Relaxed structures from a DFT study of Cl2 adsorbed on hydroxylated monoclinic HfO2(-111), with 2.3 terminal OH and 2.3 bridging OH per nm²

They can include metastable forms and reference structures, such as a clean host or a free molecule. Learned potentials proposed many of the starting structures, and made any amorphous part.

A slab (Cl2H12Hf36O78), relaxed in r2SCAN+rVV10 with the first 45 atoms held:
128
Lattice="11.8704 0 0 -4.9449 11.0328 0 0 0 28" pbc="T T F"
H 5.751 0.775 5.004
H 0.148 4.439 5
H 6.411 8.122 5.001
O 6.536 0.742 5.556
O 0.933 4.409 5.553
O 7.196 8.091 5.554
H 7.313 2.317 5.789
H 1.708 5.995 5.787
H -3.897 9.674 5.787
O 7.827 3.063 6.194
O 2.221 6.74 6.193
O -3.384 10.418 6.194
O 10.59 0.437 6.717
O 4.985 4.115 6.717
O -0.62 7.793 6.717
O 4.18 0.523 6.891
O -1.425 4.201 6.891
O 4.84 7.878 6.891
O 1.743 1.992 7.309
Hf 9.5 2.307 7.263
O 8.008 5.67 7.308
Hf 3.895 5.984 7.263
O 2.403 9.348 7.307
Hf -1.71 9.662 7.263
Hf 6.26 0.164 7.485
O 8.253 0.694 7.528
Hf 3.756 2.563 7.468
Hf 0.655 3.841 7.484
O 2.648 4.372 7.528
Hf -1.849 6.241 7.467
Hf 6.92 7.519 7.484
O -2.957 8.05 7.527
Hf 4.416 9.918 7.467
Hf 0.508 0.409 7.787
Hf 6.774 4.087 7.787
Hf 1.168 7.764 7.787
O 5.817 2.115 8.188
O 0.213 5.793 8.187
O 6.478 9.47 8.187
O -0.555 2.245 8.378
O 5.71 5.923 8.378
O 0.104 9.6 8.378
O 8.502 3.201 8.729
O 2.897 6.879 8.728
O -2.708 10.556 8.728
O 3.7 2.766 9.434
O -1.907 6.445 9.434
O 4.36 10.124 9.439
O 6.617 0.146 9.792
O 1.008 3.826 9.782
O 7.272 7.508 9.793
O 0.205 0.298 9.941
O 6.472 3.977 9.939
O 0.864 7.655 9.938
Hf 5.496 1.977 10.297
Hf -0.114 5.653 10.295
Hf 6.141 9.338 10.307
Hf -0.268 2.278 10.547
Hf 5.997 5.955 10.547
Hf 0.394 9.632 10.547
O 4.227 0.414 10.611
O -1.383 4.091 10.608
O 4.883 7.767 10.621
O 9.629 1.678 10.685
O 4.02 5.361 10.674
O -1.588 9.036 10.675
Hf -2.694 10.857 10.744
Hf 8.513 3.491 10.752
Hf 2.903 7.171 10.753
Hf 8.368 0.113 11.004
Hf 2.756 3.799 10.982
Hf -2.847 7.469 10.981
O 1.771 1.799 11.349
O 8.037 5.47 11.355
O 2.426 9.147 11.361
O 7.241 1.948 11.506
O 1.627 5.626 11.501
O -3.969 9.31 11.51
O 4.551 3.011 11.844
O -1.058 6.68 11.85
O 5.204 10.346 11.874
O -0.271 2.563 12.572
O 5.988 6.21 12.579
O 0.367 9.879 12.579
O 8.805 3.529 12.923
O 3.189 7.189 12.917
O -2.389 10.887 12.904
O 2.428 3.664 13.08
O -3.186 7.335 13.086
O 3.08 11.006 13.101
Hf 1.473 1.692 13.502
Hf 7.737 5.351 13.506
Hf 2.124 9.031 13.513
O 5.59 1.391 13.723
Hf -3.612 9.303 13.739
Hf 7.592 1.923 13.809
Hf 4.495 3.214 13.808
O -0.014 5.073 13.75
Hf 1.981 5.602 13.812
Hf -1.115 6.887 13.814
O 6.27 8.736 13.752
O 0.25 0.103 13.925
Hf 5.154 10.557 13.865
Hf -1.26 3.464 14.043
O 6.507 3.771 14.001
Hf 4.998 7.146 14.034
O 0.894 7.45 14.012
Hf -0.595 10.83 14.039
O 9.667 1.568 14.393
O 4.06 5.246 14.407
O -1.587 8.926 14.416
O 3.263 1.664 14.571
O -2.347 5.344 14.577
O 3.911 8.985 14.556
O 0.422 2.704 15.094
O 6.678 6.375 15.109
O 1.072 10.071 15.098
H 0.936 3.449 15.507
H 7.182 7.087 15.55
H 1.587 10.827 15.497
O 7.287 1.338 15.719
O 1.7 5.004 15.733
O -3.95 8.89 15.764
H 8.066 1.223 16.275
H 2.478 4.973 16.296
H -3.214 8.98 16.379
Cl 6.142 9.96 16.722
Cl 4.522 10.871 17.678

A slab (Cl2H12Hf36O78), relaxed in r2SCAN+rVV10 with the first 45 atoms held:
128
Lattice="11.8704 0 0 -4.9449 11.0328 0 0 0 28" pbc="T T F"
H 5.751 0.775 5.004
H 0.148 4.439 5
H 6.411 8.122 5.001
O 6.536 0.742 5.556
O 0.933 4.409 5.553
O 7.196 8.091 5.554
H 7.313 2.317 5.789
H 1.708 5.995 5.787
H -3.897 9.674 5.787
O 7.827 3.063 6.194
O 2.221 6.74 6.193
O -3.384 10.418 6.194
O 10.59 0.437 6.717
O 4.985 4.115 6.717
O -0.62 7.793 6.717
O 4.18 0.523 6.891
O -1.425 4.201 6.891
O 4.84 7.878 6.891
O 1.743 1.992 7.309
Hf 9.5 2.307 7.263
O 8.008 5.67 7.308
Hf 3.895 5.984 7.263
O 2.403 9.348 7.307
Hf -1.71 9.662 7.263
Hf 6.26 0.164 7.485
O 8.253 0.694 7.528
Hf 3.756 2.563 7.468
Hf 0.655 3.841 7.484
O 2.648 4.372 7.528
Hf -1.849 6.241 7.467
Hf 6.92 7.519 7.484
O -2.957 8.05 7.527
Hf 4.416 9.918 7.467
Hf 0.508 0.409 7.787
Hf 6.774 4.087 7.787
Hf 1.168 7.764 7.787
O 5.817 2.115 8.188
O 0.213 5.793 8.187
O 6.478 9.47 8.187
O -0.555 2.245 8.378
O 5.71 5.923 8.378
O 0.104 9.6 8.378
O 8.502 3.201 8.729
O 2.897 6.879 8.728
O -2.708 10.556 8.728
O 3.698 2.767 9.435
O -1.905 6.447 9.439
O 4.36 10.121 9.433
O 6.613 0.148 9.782
O 1.006 3.83 9.793
O 7.278 7.501 9.792
O 0.206 0.299 9.939
O 6.469 3.977 9.938
O 0.866 7.654 9.941
Hf 5.492 1.975 10.296
Hf -0.124 5.661 10.308
Hf 6.156 9.332 10.297
Hf -0.268 2.277 10.547
Hf 5.999 5.955 10.547
Hf 0.392 9.633 10.547
O 4.223 0.413 10.609
O -1.383 4.09 10.621
O 4.887 7.769 10.611
O 9.625 1.682 10.674
O 4.018 5.359 10.675
Hf 2.911 7.18 10.744
O -1.581 9.034 10.684
Hf 8.508 3.493 10.754
Hf -2.698 10.846 10.752
Hf 8.361 0.121 10.982
Hf 2.758 3.791 10.982
Hf -2.843 7.469 11.005
O 2.432 9.154 11.35
O 1.772 1.792 11.354
O 8.031 5.47 11.361
O 7.232 1.948 11.5
O 1.636 5.633 11.511
O -3.97 9.303 11.506
O 4.547 3.003 11.85
O 5.211 10.365 11.844
O -1.061 6.671 11.874
O -0.277 2.532 12.579
O 5.972 6.203 12.579
O 0.388 9.916 12.573
O 8.794 3.51 12.917
O 3.216 7.209 12.905
O -2.405 10.883 12.924
O 2.42 3.658 13.086
O -3.185 7.329 13.102
O 3.089 11.019 13.081
Hf 1.472 1.673 13.506
Hf 7.729 5.353 13.513
Hf 2.133 9.047 13.502
O 5.591 1.395 13.75
O 0.005 5.058 13.749
Hf 1.994 5.625 13.739
O 6.251 8.746 13.726
Hf 7.587 1.924 13.812
Hf 4.49 3.209 13.814
Hf -3.618 9.279 13.811
Hf 5.155 10.569 13.808
Hf -1.111 6.879 13.865
O 0.911 7.457 13.931
O 0.241 0.094 13.999
Hf -1.267 3.468 14.034
O 6.498 3.772 14.012
Hf 5.01 7.153 14.04
Hf -0.599 10.819 14.043
O 9.666 1.569 14.407
O 4.018 5.249 14.416
O -1.542 8.923 14.395
O 3.258 1.667 14.577
O -2.355 5.307 14.555
O 3.923 9.019 14.571
O 0.414 2.699 15.108
O 6.678 6.393 15.099
O 1.083 10.06 15.094
H 0.919 3.412 15.546
H 7.193 7.144 15.501
H 1.596 10.804 15.507
O 7.307 1.329 15.733
O 7.95 8.704 15.723
O 1.656 5.204 15.763
H 8.085 1.299 16.295
H -3.14 8.591 16.276
H 2.391 5.293 16.378
Cl -0.136 6.255 16.721
Cl -1.784 7.127 17.663

A slab (Cl2H12Hf36O78), relaxed in r2SCAN+rVV10 with the first 45 atoms held:
128
Lattice="11.8704 0 0 -4.9449 11.0328 0 0 0 28" pbc="T T F"
H 5.751 0.775 5.004
H 0.148 4.439 5
H 6.411 8.122 5.001
O 6.536 0.742 5.556
O 0.933 4.409 5.553
O 7.196 8.091 5.554
H 7.313 2.317 5.789
H 1.708 5.995 5.787
H -3.897 9.674 5.787
O 7.827 3.063 6.194
O 2.221 6.74 6.193
O -3.384 10.418 6.194
O 10.59 0.437 6.717
O 4.985 4.115 6.717
O -0.62 7.793 6.717
O 4.18 0.523 6.891
O -1.425 4.201 6.891
O 4.84 7.878 6.891
O 1.743 1.992 7.309
Hf 9.5 2.307 7.263
O 8.008 5.67 7.308
Hf 3.895 5.984 7.263
O 2.403 9.348 7.307
Hf -1.71 9.662 7.263
Hf 6.26 0.164 7.485
O 8.253 0.694 7.528
Hf 3.756 2.563 7.468
Hf 0.655 3.841 7.484
O 2.648 4.372 7.528
Hf -1.849 6.241 7.467
Hf 6.92 7.519 7.484
O -2.957 8.05 7.527
Hf 4.416 9.918 7.467
Hf 0.508 0.409 7.787
Hf 6.774 4.087 7.787
Hf 1.168 7.764 7.787
O 5.817 2.115 8.188
O 0.213 5.793 8.187
O 6.478 9.47 8.187
O -0.555 2.245 8.378
O 5.71 5.923 8.378
O 0.104 9.6 8.378
O 8.502 3.201 8.729
O 2.897 6.879 8.728
O -2.708 10.556 8.728
O 3.697 2.767 9.434
O -1.905 6.443 9.435
O 4.356 10.113 9.434
O 6.611 0.146 9.785
O 1.009 3.828 9.791
O 7.272 7.502 9.787
O 0.205 0.297 9.937
O 6.47 3.977 9.939
O 0.865 7.654 9.936
Hf 5.489 1.976 10.296
Hf -0.112 5.656 10.298
Hf 6.151 9.331 10.296
Hf -0.267 2.276 10.546
Hf 0.388 9.63 10.543
O 4.223 0.411 10.62
O -1.377 4.09 10.621
Hf 5.999 5.952 10.555
O 4.888 7.767 10.629
O 9.626 1.68 10.67
O 4.022 5.361 10.681
O -1.589 9.035 10.674
Hf 8.513 3.495 10.751
Hf 2.911 7.174 10.753
Hf -2.702 10.847 10.753
Hf 8.36 0.12 10.98
Hf 2.756 3.797 10.988
Hf -2.852 7.471 10.987
O 1.77 1.79 11.353
O 8.042 5.47 11.351
O 2.422 9.147 11.355
O 7.237 1.952 11.497
O 1.64 5.638 11.508
O -3.98 9.302 11.509
O 4.548 3.005 11.843
O -1.054 6.687 11.846
O 5.215 10.368 11.845
O -0.284 2.521 12.577
O 5.992 6.194 12.589
O 0.369 9.88 12.578
O 8.807 3.516 12.919
O -2.416 10.873 12.924
O 3.209 7.23 12.954
O 2.411 3.647 13.079
O -3.184 7.332 13.084
O 3.083 11.016 13.069
Hf 1.472 1.68 13.51
Hf 7.74 5.346 13.509
Hf 2.102 9.044 13.504
O 5.595 1.376 13.728
O -0.004 5.065 13.726
Hf 7.586 1.921 13.803
Hf 4.493 3.201 13.806
Hf 1.993 5.6 13.811
Hf -1.111 6.885 13.81
O 6.228 8.747 13.769
Hf -3.628 9.271 13.812
Hf 5.163 10.595 13.806
O 0.242 0.092 14.008
Hf -1.254 3.47 14.035
O 6.51 3.756 14.001
O 0.899 7.448 14.005
Hf -0.611 10.822 14.041
Hf 5.014 7.124 14.066
O 9.662 1.569 14.409
O 4.065 5.206 14.359
O -1.555 8.918 14.405
O 3.262 1.655 14.575
O -2.332 5.334 14.57
O 3.887 9.108 14.612
O 0.42 2.712 15.097
O 6.717 6.36 15.09
O 1.063 10.067 15.101
H 0.937 3.459 15.502
H 7.213 7.106 15.516
H 1.584 10.817 15.498
O 7.298 1.317 15.724
O 1.697 5.009 15.726
O 7.962 8.685 15.737
H 8.079 1.279 16.282
H 2.449 5.008 16.326
H -3.123 8.653 16.29
Cl 3.97 7.726 16.497
Cl 4.159 6.227 17.9

A slab (Cl2H12Hf36O78), relaxed in r2SCAN+rVV10 with the first 45 atoms held:
128
Lattice="11.8704 0 0 -4.9449 11.0328 0 0 0 28" pbc="T T F"
H 5.751 0.775 5.004
H 0.148 4.439 5
H 6.411 8.122 5.001
O 6.536 0.742 5.556
O 0.933 4.409 5.553
O 7.196 8.091 5.554
H 7.313 2.317 5.789
H 1.708 5.995 5.787
H -3.897 9.674 5.787
O 7.827 3.063 6.194
O 2.221 6.74 6.193
O -3.384 10.418 6.194
O 10.59 0.437 6.717
O 4.985 4.115 6.717
O -0.62 7.793 6.717
O 4.18 0.523 6.891
O -1.425 4.201 6.891
O 4.84 7.878 6.891
O 1.743 1.992 7.309
Hf 9.5 2.307 7.263
O 8.008 5.67 7.308
Hf 3.895 5.984 7.263
O 2.403 9.348 7.307
Hf -1.71 9.662 7.263
Hf 6.26 0.164 7.485
O 8.253 0.694 7.528
Hf 3.756 2.563 7.468
Hf 0.655 3.841 7.484
O 2.648 4.372 7.528
Hf -1.849 6.241 7.467
Hf 6.92 7.519 7.484
O -2.957 8.05 7.527
Hf 4.416 9.918 7.467
Hf 0.508 0.409 7.787
Hf 6.774 4.087 7.787
Hf 1.168 7.764 7.787
O 5.817 2.115 8.188
O 0.213 5.793 8.187
O 6.478 9.47 8.187
O -0.555 2.245 8.378
O 5.71 5.923 8.378
O 0.104 9.6 8.378
O 8.502 3.201 8.729
O 2.897 6.879 8.728
O -2.708 10.556 8.728
O 3.699 2.766 9.436
O -1.906 6.444 9.433
O 4.357 10.12 9.434
O 6.614 0.149 9.788
O 1.008 3.824 9.789
O 7.274 7.502 9.785
O 0.204 0.302 9.938
O 6.471 3.975 9.941
O 0.866 7.655 9.937
Hf 5.489 1.977 10.296
Hf -0.113 5.655 10.296
Hf 6.153 9.331 10.293
Hf 5.999 5.954 10.547
Hf 0.392 9.632 10.547
O 4.225 0.413 10.617
Hf -0.269 2.278 10.555
O -1.382 4.091 10.614
O 4.886 7.767 10.615
O 9.623 1.681 10.682
O 4.023 5.355 10.681
O -1.583 9.039 10.679
Hf 8.514 3.497 10.752
Hf 2.908 7.17 10.752
Hf -2.701 10.852 10.752
Hf 8.361 0.115 10.985
Hf 2.754 3.795 10.99
Hf -2.849 7.476 10.984
O 1.765 1.794 11.361
O 8.038 5.471 11.357
O 2.43 9.146 11.357
O 7.235 1.95 11.514
O 1.633 5.629 11.502
O -3.974 9.309 11.498
O -1.05 6.688 11.841
O 5.208 10.358 11.841
O 4.548 2.993 11.852
O -0.282 2.549 12.587
O 5.989 6.216 12.577
O 0.387 9.9 12.58
O 8.809 3.523 12.926
O 3.203 7.201 12.924
O -2.405 10.88 12.922
O 2.426 3.66 13.086
O -3.178 7.346 13.075
O 3.078 11.009 13.084
Hf 1.466 1.683 13.516
Hf 7.739 5.361 13.512
Hf 2.136 9.033 13.512
O -0.004 5.068 13.746
O 6.26 8.742 13.738
O 5.607 1.395 13.789
Hf 7.602 1.932 13.783
Hf 4.494 3.212 13.815
Hf 1.988 5.602 13.812
Hf -1.105 6.895 13.804
Hf -3.617 9.28 13.809
Hf 5.16 10.56 13.802
O 0.244 0.092 14.002
O 6.507 3.768 13.979
Hf 5.011 7.142 14.04
O 0.909 7.451 14.004
Hf -0.602 10.823 14.039
Hf -1.262 3.474 14.063
O 9.67 1.544 14.375
O 4.064 5.242 14.406
O -1.542 8.928 14.407
O -2.33 5.362 14.535
O 3.26 1.662 14.572
O 3.926 9.02 14.576
O 0.418 2.711 15.108
O 6.689 6.384 15.098
O 1.076 10.058 15.108
H 0.933 3.456 15.517
H 7.205 7.125 15.512
H 1.58 10.795 15.524
O 1.705 5.013 15.735
O 7.967 8.684 15.73
O 7.386 1.363 15.769
H 8.225 1.111 16.169
H 2.482 4.981 16.299
H -3.125 8.639 16.291
Cl 8.251 3.506 16.838
Cl 9.024 5.155 17.751
